Na2Cd2PSb (R3m)

Na2Cd2PSb was modelled from Li2Cd2PSb (R3m; itself a constructed crystal) by replacing Li by Na.

PBEsol: plane-wave DFT (VASP), gave the structure
N12-SX: hybrid DFT (VASP), at the PBEsol geometry
PET-OMat-S: machine-learned potential, relaxed for itself

Computing times, on virtual CPUs of a shared Intel Xeon server
Method | k-points | One run
PBEsol (VASP) | 9×9×9 | not given
r2SCAN (GPAW) | 9×9×9 | 9.8 min on 8 CPUs
N12-SX (VASP) | 5×5×5 | not given
PET-OMat-S | n/a | under 1 s on 1 CPU
One run is the wall time to compute the 6-atom cell from scratch, at fixed geometry with those k-points, plus any analysis of its bands, orbitals and charges, which differs between methods.

Spin-orbit coupling is left out of the properties listed below, though the crystal holds Sb. The formation energy's elemental references include orthorhombic P. N12-SX is a screened hybrid of the Minnesota family, on a nonseparable gradient form that was fitted to molecules and solids.

The crystal is trigonal (R3m). Its primitive cell in POSCAR format:
Na2Cd2PSb
1.0
-4.6978 0 0
2.3489 -4.0684 0
2.3489 1.3561 7.6334
Na P Cd Sb
2 1 2 1
Direct
0.0001 0.0001 0.0002
0.0281 0.514 0.5421
0.7604 0.8802 0.6405
0.5247 0.7623 0.287
0.506 0.253 0.759
0.7672 0.3836 0.1507

At 0 K, PBEsol finds no imaginary vibration at the zone centre.

Band gap (eV): PBEsol gives 0.00, N12-SX gives 0.20
Formation energy (eV/atom): PBEsol gives −0.251, PET-OMat-S gives −0.283
Volume per atom (Å³): PBEsol gives 24.32, PET-OMat-S gives 25.66
Bulk modulus (GPa): PBEsol gives 42, PET-OMat-S gives 36
Shear modulus (GPa): PBEsol gives 20, PET-OMat-S gives 17
Debye temperature from elasticity (K): PBEsol gives 235, PET-OMat-S gives 215
Highest TO phonon at Γ (cm⁻¹): PBEsol gives 262, PET-OMat-S gives 246

It has no band gap in PBEsol.